Relaxed crystal structures

CoCrF6 (P-1), relaxed in r2SCAN+U:
{"group": "P-1", "cell": {"a": 5.308, "b": 5.268, "c": 5.255, "alpha": 55.17, "beta": 55.31, "gamma": 55.68}, "sites": [["Co", "1a", 0, 0, 0], ["Cr", "1h", 0.5, 0.5, 0.5], ["F", "2i", 0.3788, 0.1208, 0.7469], ["F", "2i", 0.7489, 0.3872, 0.1177], ["F", "2i", 0.1264, 0.7538, 0.3768]]}
